Relaxed structures: amorphous Si71Al21Y8 oxide

A learned potential made each cell by melting and quenching, and set its density. DFT then relaxed only the atoms.

A cell of the glass (Al6O52Si20Y2), relaxed in r2SCAN:
80
Lattice="10.5063 0 0 0 10.5063 0 0 0 10.5063" pbc="T T T"
O 0.605 4.275 0.034
Al 2.754 5.892 0.092
Si 8.2 7.871 0.165
Si 5.122 8.078 0.19
Si 6.483 1.856 0.327
O 4.904 2.134 0.349
O 6.805 0.264 0.435
O 9.163 6.646 0.447
O 3.532 4.399 0.468
O 3.985 7.035 0.462
Al 10.285 5.441 1.044
O 0.423 1.785 1.211
O 1.421 6.361 1.328
O 5.367 8.939 1.589
O 7.123 2.5 1.677
O 8.058 8.833 1.72
Si 6.668 9.848 1.747
O 9.763 4.494 2.341
Si 0.715 1.163 2.652
Si 1.415 7.122 2.786
O 2.327 8.452 2.908
O 2.183 0.567 3.02
O 10.392 7.546 3.009
Al 9.365 8.916 3.016
O 10.155 10.494 3.009
O 6.67 0.292 3.056
Si 6.971 1.902 3.179
Al 9.523 3.435 3.605
O 7.038 4.998 3.6
O 0.499 2.339 3.814
O 8.391 2.067 3.941
O 2.035 6.048 3.881
Si 2.464 9.725 3.911
O 5.779 2.689 3.968
Si 5.827 4.245 4.443
O 4.315 4.858 4.388
O 3.985 9.788 4.451
O 8.635 9.167 4.6
O 6.21 8.317 4.802
Si 3.257 5.962 4.948
Si 7.916 5.201 5.032
O 9.286 4.372 5.051
O 1.404 9.653 5.171
Y 9.762 0.471 5.442
O 8.238 6.721 5.352
O 3.843 7.369 5.353
Si 4.765 8.712 5.376
Si 7.667 8.208 5.526
Y 1.841 3.205 5.557
O 6.6 4.585 5.863
O 3.567 2.345 6.221
O 2.617 5.24 6.284
O 0.262 2.11 6.534
Al 1.214 8.842 6.842
O 0.937 7.112 6.871
O 4.919 9.216 6.872
O 7.669 8.632 7.039
O 6.107 2.207 7.116
O 10.219 9.665 7.144
O 8.246 0.746 7.549
Si 4.52 2.158 7.505
O 0.623 4.4 7.453
Si 1.558 5.797 7.517
O 8.601 3.301 7.564
Si 10.192 3.06 7.732
Si 7.501 2.138 7.929
O 2.514 9.26 7.884
Al 8.706 9.584 8.041
Si 4.028 9.676 8.156
O 4.222 0.768 8.269
O 4.22 3.323 8.606
O 2.222 5.984 8.932
O 10.453 2.281 9.121
O 7.206 2.366 9.505
O 4.7 9.05 9.479
O 8.766 8.948 9.643
O 2.361 2.248 10.124
Si 3.766 3.066 10.155
Si 0.842 2.701 10.415
O 6.644 7.5 10.415

A cell of the glass (Al6O52Si20Y2), relaxed in r2SCAN:
80
Lattice="10.5063 0 0 0 10.5063 0 0 0 10.5063" pbc="T T T"
Si 6.706 4.721 0.354
Si 2.429 7.289 0.502
O 10.056 2.162 1.04
O 5.738 9.282 1.038
O 5.34 4.62 1.127
O 7.951 5.307 1.227
O 2.97 5.988 1.255
O 1.485 8.05 1.667
Al 4.324 5.516 2.158
O 7.855 10.424 2.339
O 9.705 6.906 2.431
Si 6.263 9.989 2.353
O 5.459 0.898 2.49
Si 10.224 2.795 2.498
Si 8.697 5.662 2.589
O 1.23 3.176 2.777
Si 0.682 7.44 2.946
O 6.768 3.315 3.022
O 5.165 6.731 2.973
O 9.394 4.192 3.053
O 9.6 1.675 3.531
Si 6.005 2.01 3.493
O 1.346 6.153 3.598
Si 8.45 0.545 3.711
Al 1.784 4.522 3.666
O 3.586 4.499 3.671
O 6.146 9.188 3.78
O 7.754 5.941 3.914
O 0.514 8.566 4.175
Al 6.066 6.468 4.343
O 7.235 1.373 4.471
O 4.892 2.394 4.594
O 8.849 9.882 4.715
Y 7.816 3.78 4.826
O 3.897 10.003 4.941
Si 4.471 3.906 4.955
O 5.782 4.868 5.121
Si 5.296 9.318 5.172
O 1.215 4.096 5.356
Si 10.034 9.038 5.391
O 5.191 7.646 5.569
O 9.447 7.724 6.138
O 9.372 5.019 6.177
O 2.811 6.449 6.245
O 3.678 3.797 6.322
O 6.126 9.943 6.404
O 9.762 2.492 6.496
Si 0.037 3.9 6.491
O 0.207 10.126 6.461
Y 2.527 10.274 6.538
Al 2.385 4.845 6.592
Si 4.045 7.296 6.825
Si 8.989 6.451 7.017
O 7.367 6.35 7.067
O 3.535 8.665 7.414
Al 9.706 0.889 7.516
O 1.017 4.531 7.69
O 6.236 4.036 7.752
O 4.87 6.343 7.828
O 8.26 10.461 7.788
Si 6.647 10.42 7.875
O 2.788 1.204 7.984
O 6.244 1.468 8.143
Si 6.289 5.64 8.087
O 9.652 6.338 8.434
Si 5.922 2.854 8.877
O 10.331 1.591 8.955
O 5.854 9.491 8.988
Al 0.469 5.538 9.222
O 4.376 2.825 9.349
Si 3.255 1.626 9.46
O 6.671 5.812 9.628
O 1.534 6.764 9.77
O 6.915 3.261 10.114
O 0.152 4.099 10.083
O 3.971 0.367 10.228
Si 0.388 2.505 10.159
Si 4.753 9.454 10.237
O 1.982 2.159 10.32
O 3.628 8.28 10.426

A cell of the glass (Al6O52Si20Y2), relaxed in r2SCAN:
80
Lattice="10.5063 0 0 0 10.5063 0 0 0 10.5063" pbc="T T T"
O 7.857 7.62 0.019
O 2.061 7.992 0.039
O 8.83 5.05 0.11
O 4.329 9.276 0.203
Si 5.559 2.22 0.367
O 1.265 5.026 0.571
Al 1.109 6.73 0.81
O 8.477 10.21 0.905
O 6.477 1.084 1.051
Si 7.983 8.711 1.251
O 8.664 2.488 1.405
O 4.631 2.74 1.579
O 5.822 6.101 1.619
Si 7.96 1.045 1.703
O 6.485 8.706 1.938
Al 4.676 9.391 1.895
Y 10.021 4.315 2.202
O 9.03 8.221 2.344
O 0.557 6.759 2.466
O 4.176 0.327 2.614
Si 5.813 7.249 2.71
O 4.392 7.967 2.887
Si 4.386 1.868 2.963
O 7.888 0.718 3.29
O 8.449 5.023 3.354
Si 10.193 7.802 3.389
O 0.771 3.554 3.567
O 3.16 2.502 3.743
O 5.702 2.018 3.91
O 6.759 6.977 3.985
O 0.576 9.036 3.951
O 1.017 1.127 4.431
Si 1.706 2.614 4.436
Si 8.084 6.123 4.431
Si 6.908 1.156 4.528
O 9.402 7.099 4.613
Si 0.654 10.218 5.08
O 6.35 10.365 5.356
O 7.748 2.156 5.51
O 9.738 10.263 5.844
O 1.911 3.221 5.915
O 7.76 5.527 5.904
O 1.807 9.921 6.203
O 5.376 8.013 6.442
Si 6.262 9.322 6.636
O 3.557 5.617 6.716
Al 2.391 4.438 6.98
O 7.792 8.96 7.028
Si 7.593 2.219 7.115
Al 4.738 6.679 7.335
Si 9.032 9.983 7.278
O 3.583 1.022 7.381
O 5.998 2.151 7.441
Si 7.621 5.28 7.461
Si 2.232 0.165 7.559
O 8.367 0.934 7.735
O 8.012 3.687 7.783
O 6.122 5.649 8.002
O 5.648 10.107 7.951
Si 5.016 1.071 8.125
O 1.107 1.147 8.154
O 8.635 6.213 8.336
O 10.033 9.288 8.31
O 1.58 4.427 8.484
O 2.448 9.408 8.663
O 4.193 7.262 8.991
O 9.724 2.383 9.584
Al 0.619 9.057 9.636
Si 0.583 1.527 9.683
O 4.768 1.525 9.654
Si 3.408 8.486 9.707
Si 8.913 6.529 9.891
Si 2.072 4.077 9.982
O 3.644 4.381 10.087
Y 5.394 5.434 10.204
O 10.329 7.315 10.179
Al 8.424 3.302 10.258
O 6.593 3.379 10.285
O 1.678 2.541 10.368
O 0.595 0.096 10.451

A cell of the glass (Al6O52Si20Y2), relaxed in r2SCAN:
80
Lattice="10.5063 0 0 0 10.5063 0 0 0 10.5063" pbc="T T T"
Al 9.509 0.794 0.258
O 3.386 8.466 0.327
O 6.965 7.868 0.44
Al 4.358 9.952 0.404
O 8.197 10.268 0.484
Si 6.505 3.723 0.822
O 3.507 0.878 0.908
Si 3.652 2.441 1.095
O 6.314 5.421 1.071
O 5.218 2.917 1.252
Si 9.295 3.223 1.277
O 1.786 6.363 1.297
Si 7.203 9.258 1.269
O 10.224 4.542 1.485
Si 2.98 7.513 1.519
O 5.749 9.851 1.488
O 7.795 3.447 1.81
O 9.861 1.739 1.909
O 4.245 6.638 2.026
Si 0.496 5.862 2.115
O 2.867 3.031 2.355
O 10.101 7.183 2.367
Si 5.561 5.949 2.623
O 8.049 8.884 2.65
O 2.474 8.482 2.735
O 10.368 9.944 3.073
Si 9.529 8.51 3.172
Si 10.141 1.029 3.471
O 5.202 4.671 3.512
O 6.54 6.859 3.462
O 0.996 5.106 3.575
Al 1.932 3.241 3.699
O 0.848 1.952 4.002
Si 2.982 8.481 4.264
O 8.867 1.173 4.413
O 4.509 8.79 4.527
O 2.696 6.914 4.708
O 9.564 7.925 4.692
O 2.826 4.255 4.934
Si 1.862 5.604 4.933
O 1.958 9.423 5.103
Al 4.703 4.489 5.166
Y 6.171 7.814 5.321
O 5.114 2.934 5.782
O 5.043 5.908 6.209
Y 7.996 0.818 6.286
O 1.008 5.65 6.274
Si 9.387 8.13 6.302
O 8.122 9.171 6.354
Si 1.513 9.6 6.64
O 5.196 0.429 6.766
O 0.625 0.44 6.853
O 0.338 8.481 6.944
Si 5.231 2.058 7.109
O 8.817 6.809 7.053
O 5.092 8.355 7.29
O 2.841 9.757 7.54
O 6.783 2.205 7.612
Si 1.619 5.828 7.816
Al 4.532 6.72 7.762
Si 4.471 9.789 7.763
O 9.211 1.664 7.911
O 8.836 4.303 7.868
O 2.785 6.92 7.885
O 4.019 2.361 8.12
O 2.491 4.493 8.1
Si 0.238 1.17 8.26
Si 9.168 5.788 8.3
O 1.34 2.3 8.498
Al 8.089 2.966 8.679
O 0.252 5.988 8.69
Si 2.723 3.065 8.783
O 5.559 6.339 9.142
O 4.862 10.155 9.247
O 0.137 0.27 9.591
O 8.234 6.149 9.601
O 6.891 3.607 9.811
Si 6.752 6.493 10.18
O 9.218 2.563 10.285
O 3.011 3.256 10.339

A cell of the glass (Al5O52Si20Y3), relaxed in r2SCAN:
80
Lattice="10.5434 0 0 0 10.5434 0 0 0 10.5434" pbc="T T T"
O 0.608 6.655 0.005
O 6.602 2.169 0.155
Si 3.327 2.794 0.189
O 9.978 0.564 0.324
O 1.691 2.798 0.537
O 5.628 5.723 0.62
O 4.471 8.078 0.775
Si 8.881 10.028 0.889
O 9.789 8.668 1.26
Si 10.358 7.166 1.354
O 9.933 3.66 1.457
O 9.079 6.173 1.474
Al 6.117 2.997 1.576
O 4.251 3.123 1.554
Si 4.846 6.757 1.631
Si 0.875 3.129 1.906
O 7.464 4.066 1.921
O 8.035 0.075 2.136
O 3.43 6.113 2.135
Si 8.869 4.746 2.204
O 1.627 4.33 2.642
O 0.902 6.902 2.556
O 0.854 1.746 2.734
Si 2.082 5.856 2.996
O 5.746 7.015 2.965
O 5.942 2.035 3.08
Al 7.44 1.01 3.53
Al 4.332 2.665 3.561
O 9.428 5 3.691
O 8.673 2.208 3.896
O 3.011 1.738 4.125
Si 1.426 1.648 4.275
O 4.323 4.075 4.545
O 2.384 5.872 4.593
Si 6.102 6.869 4.554
O 7.226 5.726 4.786
O 6.956 0.199 4.976
O 0.551 2.817 5.011
O 1.047 0.287 5.088
Si 8.754 5.378 5.129
Si 9.459 2.661 5.204
O 6.769 8.19 5.159
Si 3.702 5.288 5.394
O 4.788 6.491 5.414
O 8.889 3.998 5.946
O 9.574 6.525 5.899
Si 6.42 9.581 5.92
O 4.771 9.599 6.057
O 0.606 8.577 6.228
O 9.277 1.505 6.298
Si 1.051 10.085 6.512
O 3.331 4.959 6.979
Si 10.275 7.446 7.016
O 2.48 10.336 7.262
Si 4.121 10.311 7.354
O 6.997 9.566 7.471
O 4.825 1.16 7.642
O 0.077 0.05 7.778
Si 9.56 1.359 7.847
O 0.868 6.669 7.913
O 9.278 8.057 8.082
Si 3.815 5.113 8.52
O 8.141 1.409 8.596
O 5.382 5.346 8.575
Al 7.779 8.564 8.737
O 4.492 9.416 8.715
O 10.481 2.326 8.779
Y 6.155 0.634 9.226
O 3.096 6.537 9.205
Si 1.49 7.144 9.308
O 6.818 7.298 9.373
O 3.432 3.925 9.557
O 1.989 8.679 9.624
Y 1.269 0.693 9.73
O 7.708 4.757 9.681
Si 6.489 5.782 9.719
Al 3.759 8.292 9.781
O 3.451 1.291 10.196
Y 8.627 2.929 10.154
O 7.862 9.664 10.167

A cell of the glass (Al6O52Si20Y2), relaxed in r2SCAN:
80
Lattice="10.5063 0 0 0 10.5063 0 0 0 10.5063" pbc="T T T"
O 8.162 9.183 0.098
Al 5.148 9.724 0.224
O 4.861 3.68 0.294
Si 10.504 6.546 0.624
Si 6.09 4.662 0.66
O 2.139 1.331 0.775
O 5.603 6.18 0.946
O 4.993 0.815 0.991
O 10.237 8.13 1.169
O 5.662 8.682 1.413
Si 8.666 8.668 1.514
Y 1.622 9.488 1.476
O 0.12 5.685 1.921
O 7.851 7.354 1.932
O 6.934 4.311 2.014
Si 6.196 7.298 1.981
Si 2.087 1.945 2.27
O 1.286 3.261 2.476
Si 4.962 1.221 2.583
O 8.74 9.875 2.551
O 3.604 2.099 2.799
O 6.216 2.11 2.992
O 2.334 8.252 3.028
O 1.356 0.669 3.087
Al 0.751 4.725 3.176
Si 6.478 3.653 3.418
O 5.812 7.1 3.496
O 4.95 10.458 3.555
O 2.227 5.62 3.688
O 5.166 4.338 4.03
Al 8.677 0.044 4.153
Si 2.334 7.21 4.233
O 9.734 1.739 4.292
O 7.731 3.576 4.438
O 10.261 4.343 4.53
Si 0.635 0.755 4.603
Al 3.73 5.04 4.602
O 10.231 9.959 4.775
Si 9.21 3.229 4.94
O 7.192 0.229 4.971
O 3.75 6.831 5.048
Al 5.462 7.486 5.126
Si 5.576 10.504 5.1
O 1.149 7.525 5.285
O 1.741 1.205 5.66
O 5.28 9.07 5.724
O 4.723 1.116 5.912
O 3.004 4.245 5.91
O 6.561 6.652 6.163
O 9.101 7.537 6.232
O 9.155 2.874 6.52
Si 0.156 7.804 6.532
Al 3.2 1.258 6.708
Si 7.821 6.926 7.08
O 0.398 9.303 7.153
O 0.898 3.782 7.447
Si 2.476 4.057 7.382
O 0.587 6.756 7.717
Si 10.128 2.883 7.802
O 8.308 5.539 7.77
O 3.22 2.688 7.9
O 3.116 0.176 8.129
O 0.168 1.38 8.14
O 7.503 7.951 8.308
Si 10.391 10.306 8.316
O 2.726 5.315 8.401
O 2.749 7.988 8.402
O 8.791 10.219 8.458
Si 1.863 6.656 8.699
Si 2.567 9.473 9.001
O 9.382 3.547 9.076
Si 7.577 9.336 9.116
Si 8.541 4.939 9.242
O 6.105 9.981 9.292
O 0.979 9.786 9.511
O 7.14 4.604 9.935
Y 3.814 2.084 10.005
O 9.364 6.029 10.128
O 1.387 6.724 10.267
O 3.363 9.469 10.438
